Relaxed structures: Ibam V6Si5(110) on P63/mmc Ru(0001)

2 cells of V6Si5(110) on 14 of Ru(0001), with [1-11] along [01-10]; the film is strained by +4.4% and +1.1% in the plane and −1.6% along its normal. The learned potential PET-MAD placed the film on the substrate, for up to three pairs of terminations. DFT then relaxed up to 6 Å on each side of the interface, with the rest of the substrate held and the rest of the film rigid, and the same atoms of each slab alone.

The interface (84 Ru, 40 Si and 48 V atoms), relaxed in r2SCAN+rVV10:
172
Lattice="-8.0975 -4.6751 0 2.6992 -9.3502 0 0 0 38.4" pbc="T T F"
Ru -5.398 -12.468 6.772
Ru -4.048 -10.131 6.772
Ru -1.349 -10.131 6.772
Ru -5.398 -7.793 6.772
Ru -2.698 -7.793 6.772
Ru 0.001 -7.793 6.772
Ru -6.747 -5.455 6.772
Ru -4.048 -5.455 6.772
Ru -1.349 -5.455 6.772
Ru 1.35 -5.455 6.772
Ru -5.398 -3.118 6.772
Ru -2.698 -3.118 6.772
Ru 0.001 -3.118 6.772
Ru -1.349 -0.78 6.772
Ru -5.398 -10.908 8.824
Ru -2.699 -10.908 8.824
Ru -6.748 -8.571 8.824
Ru -4.049 -8.571 8.824
Ru -1.349 -8.571 8.824
Ru 1.35 -8.571 8.824
Ru -5.398 -6.233 8.824
Ru -2.699 -6.233 8.824
Ru 0 -6.233 8.824
Ru -6.748 -3.896 8.824
Ru -4.049 -3.896 8.824
Ru -1.349 -3.896 8.824
Ru -2.699 -1.558 8.824
Ru 0 -1.558 8.824
Ru -5.399 -12.468 10.975
Ru -4.049 -10.13 10.975
Ru -1.35 -10.13 10.975
Ru -5.399 -7.793 10.975
Ru -2.7 -7.793 10.975
Ru -0.001 -7.793 10.975
Ru -6.749 -5.455 10.975
Ru -4.049 -5.455 10.975
Ru -1.35 -5.455 10.975
Ru 1.349 -5.455 10.975
Ru -5.399 -3.118 10.975
Ru -2.7 -3.118 10.975
Ru -0.001 -3.118 10.975
Ru -1.35 -0.78 10.975
Ru -5.387 -10.913 13.12
Ru -2.69 -10.904 13.133
Ru -0.013 -10.906 13.129
Ru -6.735 -8.572 13.103
Ru -4.044 -8.559 13.113
Ru -1.357 -8.562 13.103
Ru 1.358 -8.563 13.094
Ru -5.389 -6.24 13.134
Ru -2.704 -6.237 13.12
Ru 0.004 -6.23 13.115
Ru -6.736 -3.898 13.101
Ru -4.051 -3.9 13.13
Ru -1.36 -3.901 13.112
Ru -0.007 -1.558 13.108
Ru -5.379 -12.514 15.191
Ru -2.702 -12.459 15.243
Ru -4.011 -10.096 15.239
Ru 1.309 -10.106 15.206
Ru -5.412 -7.831 15.229
Ru 0.028 -7.806 15.213
Ru -6.742 -5.456 15.216
Ru -1.361 -5.486 15.218
Ru 1.374 -5.442 15.222
Ru 0.005 -3.156 15.178
Ru -2.722 -3.107 15.232
Ru -1.352 -10.123 15.276
Ru -2.742 -7.764 15.272
Ru -4.055 -5.467 15.276
Ru -5.287 -10.99 17.236
Ru -1.344 -3.899 17.249
Ru -0.11 -1.614 17.199
Ru -1.34 -8.443 17.295
Ru 0.061 -6.233 17.287
Ru -2.65 -10.943 17.434
Ru 1.392 -8.53 17.382
Ru -5.486 -6.305 17.36
Ru -6.727 -3.897 17.38
Ru -4.096 -3.807 17.37
Ru -6.817 -8.542 17.495
Ru -4.091 -8.488 17.469
Ru -2.705 -6.229 17.495
Ru -2.735 -1.6 17.499
Si -6.229 -10.309 19.149
Si -7.218 -5.622 19.125
Si -2.677 -4.497 19.23
Si -1.383 -9.564 19.276
V -3.795 -9.905 19.395
V -4.9 -5.246 19.408
V 1.079 -9.896 19.49
V 0.198 -7.602 19.519
V -0.461 -5.27 19.523
V -0.852 -2.806 19.471
V -4.799 -12.486 19.809
V -5.902 -7.889 19.887
V -2.63 -7.241 19.875
V -4.006 -2.526 19.987
Si -3.274 -11.091 21.474
V -6.228 -10.534 21.484
Si -3.941 -8.71 21.505
Si 1.349 -8.513 21.482
Si -4.529 -6.391 21.505
V -7.561 -5.846 21.457
Si -5.367 -4.038 21.465
Si 0.058 -3.86 21.465
Si -0.775 -6.632 21.601
Si -2.085 -1.944 21.564
V -1.199 -9.279 21.721
V -2.565 -4.592 21.711
V -4.739 -12.692 22.73
V -6.059 -7.998 22.725
V -2.695 -7.17 23.206
V -4.063 -2.498 23.177
V -3.544 -9.893 23.635
V 1.122 -9.896 23.592
V 0.439 -7.539 23.615
V -4.899 -5.196 23.63
V -0.224 -5.217 23.593
V -0.908 -2.869 23.587
Si -5.894 -10.484 23.847
Si -7.246 -5.809 23.84
Si -1.234 -9.277 24.271
Si -2.584 -4.602 24.271
Si -3.41 -12.373 24.638
Si -4.759 -7.698 24.638
Si 2.313 -8.297 25.025
Si 0.963 -3.622 25.025
Si -1.21 -6.718 25.396
Si -2.56 -2.043 25.396
Si -4.653 -10.206 25.865
Si -6.002 -5.531 25.865
V 1.093 -6.113 26.013
V -0.256 -1.438 26.013
V -2.236 -10.798 26.058
V -2.908 -8.457 26.053
V -3.585 -6.123 26.058
V -4.257 -3.782 26.053
V 0.215 -8.855 26.436
V -1.134 -4.18 26.436
V -4.417 -12.643 26.943
V -5.767 -7.968 26.943
Si -1.772 -9.4 28.034
V -1.168 -6.712 28.019
Si -3.122 -4.725 28.034
V -2.517 -2.037 28.019
Si 2.22 -9.608 28.145
Si 1.565 -7.251 28.139
Si 0.871 -4.933 28.145
Si 0.215 -2.576 28.139
Si -2.431 -12.122 28.227
V -4.368 -10.125 28.236
Si -3.781 -7.447 28.227
V -5.717 -5.45 28.236
V 0.16 -8.881 29.376
V -1.19 -4.206 29.376
V -4.554 -12.692 29.734
V -5.903 -8.017 29.734
V -1.992 -10.679 30.182
V -2.637 -8.444 30.182
V -3.342 -6.004 30.182
V -3.986 -3.769 30.182
V 1.341 -6.072 30.284
V -0.008 -1.397 30.284
Si -0.974 -6.65 30.608
Si -2.323 -1.975 30.608
Si -4.418 -10.14 30.666
Si -5.768 -5.465 30.666
Si 1.568 -8.579 31.31
Si 0.218 -3.904 31.31
Si -0.74 -9.118 31.693
Si -2.089 -4.442 31.693

The strained slab of Ibam V6Si5(110) alone (40 Si and 48 V atoms), relaxed in r2SCAN+rVV10:
88
Lattice="-8.0975 -4.6751 0 2.6992 -9.3502 0 0 0 25.92" pbc="T T F"
Si -6.075 -10.492 6.543
Si -7.425 -5.817 6.542
Si -1.406 -9.308 6.719
Si -2.756 -4.632 6.719
V -3.743 -9.946 7.047
V -5.094 -5.268 7.048
V 0.984 -9.951 7.178
V 0.294 -7.531 7.189
V -0.366 -5.277 7.177
V -1.055 -2.856 7.189
V -4.721 -12.633 7.691
V -6.073 -7.955 7.691
V -2.588 -7.106 7.698
V -3.939 -2.431 7.697
Si -3.238 -11.051 9.105
V -6.311 -10.566 9.053
Si -3.949 -8.72 9.087
Si 1.326 -8.556 9.119
Si -4.587 -6.376 9.104
V -7.666 -5.892 9.051
Si -5.298 -4.045 9.088
Si -0.024 -3.883 9.119
V -1.209 -9.262 9.324
Si -0.763 -6.612 9.254
V -2.558 -4.588 9.324
Si -2.115 -1.938 9.254
V -4.732 -12.694 10.321
V -6.081 -8.018 10.32
V -2.703 -7.159 10.834
V -4.053 -2.483 10.834
V 1.123 -9.889 11.238
V 0.441 -7.539 11.24
V -0.227 -5.214 11.239
V -0.909 -2.863 11.24
V -3.549 -9.873 11.26
V -4.898 -5.199 11.26
Si -5.896 -10.482 11.447
Si -7.245 -5.807 11.446
Si -1.239 -9.274 11.897
Si -2.589 -4.598 11.897
Si -3.415 -12.369 12.263
Si -4.764 -7.694 12.263
Si 2.308 -8.293 12.65
Si 0.958 -3.618 12.65
Si -1.215 -6.714 13.022
Si -2.565 -2.039 13.022
Si -4.658 -10.202 13.491
Si -6.007 -5.527 13.491
V 1.088 -6.109 13.638
V -0.261 -1.434 13.638
V -2.241 -10.794 13.683
V -2.913 -8.453 13.678
V -3.59 -6.119 13.683
V -4.262 -3.778 13.678
V 0.21 -8.851 14.061
V -1.139 -4.176 14.061
V -4.422 -12.639 14.568
V -5.772 -7.964 14.568
V -1.173 -6.708 15.644
V -2.522 -2.033 15.644
Si -1.777 -9.396 15.659
Si -3.127 -4.721 15.659
Si 2.215 -9.604 15.771
Si 1.56 -7.247 15.764
Si 0.866 -4.929 15.771
Si 0.21 -2.572 15.764
Si -2.436 -12.118 15.853
V -4.373 -10.122 15.861
Si -3.786 -7.443 15.853
V -5.722 -5.447 15.861
V 0.155 -8.877 17.001
V -1.195 -4.202 17.001
V -4.559 -12.688 17.359
V -5.908 -8.013 17.359
V -1.997 -10.675 17.807
V -2.642 -8.44 17.807
V -3.347 -6 17.807
V -3.991 -3.765 17.807
V 1.336 -6.069 17.909
V -0.013 -1.393 17.909
Si -0.979 -6.647 18.234
Si -2.328 -1.972 18.234
Si -4.423 -10.136 18.291
Si -5.773 -5.461 18.291
Si 1.563 -8.576 18.935
Si 0.213 -3.901 18.935
Si -0.744 -9.114 19.318
Si -2.094 -4.439 19.318

The interface (84 Ru, 40 Si and 48 V atoms), relaxed in r2SCAN+rVV10:
172
Lattice="-8.0975 -4.6751 0 2.6992 -9.3502 0 0 0 38.4" pbc="T T F"
Ru -5.398 -12.468 6.994
Ru -4.048 -10.131 6.994
Ru -1.349 -10.131 6.994
Ru -5.398 -7.793 6.994
Ru -2.698 -7.793 6.994
Ru 0.001 -7.793 6.994
Ru -6.747 -5.455 6.994
Ru -4.048 -5.455 6.994
Ru -1.349 -5.455 6.994
Ru 1.35 -5.455 6.994
Ru -5.398 -3.118 6.994
Ru -2.698 -3.118 6.994
Ru 0.001 -3.118 6.994
Ru -1.349 -0.78 6.994
Ru -5.398 -10.908 9.046
Ru -2.699 -10.908 9.046
Ru -6.748 -8.571 9.046
Ru -4.049 -8.571 9.046
Ru -1.349 -8.571 9.046
Ru 1.35 -8.571 9.046
Ru -5.398 -6.233 9.046
Ru -2.699 -6.233 9.046
Ru 0 -6.233 9.046
Ru -6.748 -3.896 9.046
Ru -4.049 -3.896 9.046
Ru -1.349 -3.896 9.046
Ru -2.699 -1.558 9.046
Ru 0 -1.558 9.046
Ru -5.399 -12.468 11.197
Ru -4.049 -10.13 11.197
Ru -1.35 -10.13 11.197
Ru -5.399 -7.793 11.197
Ru -2.7 -7.793 11.197
Ru -0.001 -7.793 11.197
Ru -6.749 -5.455 11.197
Ru -4.049 -5.455 11.197
Ru -1.35 -5.455 11.197
Ru 1.349 -5.455 11.197
Ru -5.399 -3.118 11.197
Ru -2.7 -3.118 11.197
Ru -0.001 -3.118 11.197
Ru -1.35 -0.78 11.197
Ru -2.714 -10.926 13.347
Ru -6.738 -8.574 13.346
Ru -1.347 -8.577 13.318
Ru 1.361 -8.553 13.327
Ru -5.392 -6.244 13.339
Ru -2.694 -6.238 13.332
Ru 0.018 -6.246 13.347
Ru -6.736 -3.891 13.349
Ru -4.063 -3.886 13.321
Ru -1.333 -3.896 13.323
Ru -2.69 -1.565 13.338
Ru 0.028 -1.577 13.323
Ru -5.39 -10.902 13.369
Ru -4.055 -8.591 13.351
Ru -1.384 -10.135 15.45
Ru -2.713 -7.865 15.394
Ru -0.03 -7.828 15.429
Ru -1.344 -5.465 15.429
Ru -6.723 -5.418 15.447
Ru -4.058 -5.423 15.411
Ru -2.689 -3.193 15.394
Ru -1.27 -0.757 15.377
Ru -5.355 -12.479 15.466
Ru -4.044 -10.111 15.527
Ru -5.375 -7.829 15.488
Ru 1.333 -5.439 15.504
Ru -5.414 -3.145 15.518
Ru 0.037 -3.145 15.453
Ru -2.566 -1.616 17.307
Ru -2.841 -6.375 17.422
Ru 1.351 -8.526 17.474
Ru -5.345 -6.153 17.511
Ru 0.071 -1.598 17.522
Ru -5.462 -10.957 17.579
Ru -1.427 -8.559 17.577
Ru 0.005 -6.342 17.601
Ru -1.313 -3.801 17.56
Ru -2.722 -10.935 17.688
Ru -6.716 -8.532 17.718
Ru -4.032 -3.867 17.694
Ru -4.112 -8.596 18.09
Ru -6.724 -4.001 18.322
Si -0.799 -10.205 19.122
Si -1.809 -5.43 19.142
Si 1.772 -9.868 19.344
Si 0.565 -5.16 19.548
Si -4.342 -11.311 19.63
Si -5.896 -6.885 19.613
Si -2.457 -3.099 19.695
Si -0.882 -7.82 19.879
V 1.48 -7.394 20.027
V -4.207 -5.005 20.018
V -3.347 -7.271 20.073
V -0.089 -2.802 20.09
V -2.098 -12.036 20.18
V -2.738 -9.57 20.214
V -5.439 -9.218 20.568
V -6.965 -4.474 20.713
V 0.247 -10.203 21.173
V -1.148 -5.56 21.306
V -4.398 -11.408 22.107
V -5.726 -6.76 22.075
Si -3.665 -8.615 22.226
Si 1.069 -6.195 22.239
Si -4.996 -4.044 22.218
Si -1.776 -10.687 22.337
Si 1.678 -8.516 22.274
Si -3.214 -5.987 22.314
Si 0.329 -3.86 22.276
Si -0.335 -1.548 22.253
V -1.063 -7.971 22.474
V -2.413 -3.304 22.458
V -5.653 -9.221 23.479
V -7.013 -4.554 23.479
V 0.277 -10.136 23.987
V -1.062 -5.452 23.97
V -2.125 -12.051 24.367
V -2.798 -9.713 24.372
V -3.475 -7.376 24.367
V 1.202 -7.366 24.415
V -4.147 -5.038 24.372
V -0.148 -2.691 24.415
Si -4.544 -11.461 24.565
Si -5.893 -6.786 24.565
Si -1.103 -7.971 25.034
Si -2.453 -3.296 25.034
Si 1.072 -4.875 25.401
Si -0.277 -0.2 25.401
Si -4.65 -8.951 25.787
Si -5.999 -4.276 25.787
Si -1.127 -10.53 26.159
Si -2.477 -5.855 26.159
Si -5.777 -11.729 26.608
Si -7.127 -7.054 26.608
V -3.422 -11.129 26.779
V 0.553 -8.793 26.8
V -4.772 -6.454 26.779
V -0.114 -6.466 26.8
V -0.796 -4.117 26.8
V -1.464 -1.791 26.8
V -2.579 -8.398 27.191
V -3.929 -3.723 27.191
V -5.979 -9.282 27.716
V -7.328 -4.607 27.716
V -1.155 -10.529 28.741
V -2.505 -5.854 28.741
Si -0.668 -7.87 28.774
Si -2.017 -3.195 28.774
Si -3.131 -12.325 28.913
Si -3.84 -9.97 28.917
Si 1.425 -9.822 28.916
Si -4.481 -7.65 28.913
Si -5.19 -5.295 28.917
Si 0.075 -5.146 28.916
V 1.879 -7.17 28.998
V 0.53 -2.494 28.998
V -5.939 -9.248 30.323
V -2.482 -8.372 30.348
V -7.288 -4.573 30.323
V -3.831 -3.697 30.348
V 0.391 -8.768 30.839
V -0.959 -4.093 30.839
V -0.248 -6.565 30.86
V -1.598 -1.89 30.86
V -3.609 -11.182 30.956
V -4.959 -6.507 30.956
Si -1.285 -10.568 31.304
Si -2.635 -5.893 31.304
Si -5.915 -11.761 31.454
Si -7.264 -7.086 31.454

The strained slab of Ibam V6Si5(110) alone (40 Si and 48 V atoms), relaxed in r2SCAN+rVV10:
88
Lattice="-8.0975 -4.6751 0 2.6992 -9.3502 0 0 0 25.92" pbc="T T F"
Si -0.637 -10.418 6.606
Si -1.986 -5.743 6.606
Si 1.655 -9.908 6.931
Si 0.305 -5.232 6.931
Si -4.328 -11.447 7.597
Si -0.875 -7.957 7.625
Si -5.678 -6.772 7.597
Si -2.225 -3.282 7.625
V 1.43 -7.378 8.001
V 0.08 -2.703 8.001
V -1.901 -11.993 8.096
V -2.547 -9.747 8.102
V -3.25 -7.318 8.096
V -3.897 -5.072 8.102
V -5.854 -9.329 8.57
V -7.203 -4.653 8.57
V 0.254 -10.194 8.925
V -1.096 -5.519 8.925
V -4.257 -11.432 10.038
Si -3.682 -8.751 10.048
V -5.607 -6.757 10.038
Si -5.031 -4.075 10.048
Si 1.643 -8.557 10.147
Si 0.959 -6.246 10.141
Si 0.294 -3.882 10.147
Si -0.391 -1.571 10.141
V -1.076 -8.022 10.249
V -2.426 -3.347 10.249
Si -1.673 -10.711 10.255
Si -3.023 -6.036 10.255
V -5.667 -9.268 11.334
V -7.017 -4.593 11.334
V 0.316 -10.156 11.873
V -1.034 -5.481 11.873
V -2.121 -12.1 12.233
V -2.794 -9.761 12.238
V -3.471 -7.425 12.233
V -4.144 -5.086 12.238
V 1.206 -7.414 12.281
V -0.144 -2.739 12.281
Si -4.54 -11.509 12.431
Si -5.89 -6.834 12.431
Si -1.1 -8.02 12.9
Si -2.449 -3.345 12.9
Si 1.076 -4.924 13.267
Si -0.274 -0.249 13.267
Si -4.646 -9 13.653
Si -5.996 -4.325 13.653
Si -1.124 -10.579 14.025
Si -2.473 -5.904 14.025
Si -5.774 -11.777 14.474
Si -7.123 -7.102 14.474
V -3.419 -11.177 14.645
V -4.768 -6.502 14.645
V 0.557 -8.841 14.666
V -0.11 -6.515 14.666
V -0.793 -4.166 14.666
V -1.46 -1.84 14.666
V -2.576 -8.447 15.057
V -3.925 -3.771 15.057
V -5.975 -9.331 15.582
V -7.325 -4.656 15.582
V -1.151 -10.577 16.607
Si -0.664 -7.919 16.64
V -2.501 -5.902 16.607
Si -2.014 -3.244 16.64
Si -3.128 -12.373 16.779
Si -3.836 -10.019 16.784
Si 1.429 -9.87 16.782
Si -4.477 -7.698 16.779
Si -5.186 -5.344 16.784
Si 0.079 -5.195 16.782
V 1.883 -7.218 16.864
V 0.533 -2.543 16.864
V -5.935 -9.297 18.189
V -2.478 -8.421 18.214
V -7.285 -4.622 18.189
V -3.828 -3.746 18.214
V 0.394 -8.816 18.705
V -0.244 -6.613 18.726
V -0.955 -4.141 18.705
V -1.594 -1.938 18.726
V -3.606 -11.23 18.823
V -4.955 -6.555 18.823
Si -1.282 -10.617 19.17
Si -2.631 -5.942 19.17
Si -5.911 -11.81 19.32
Si -7.26 -7.135 19.32
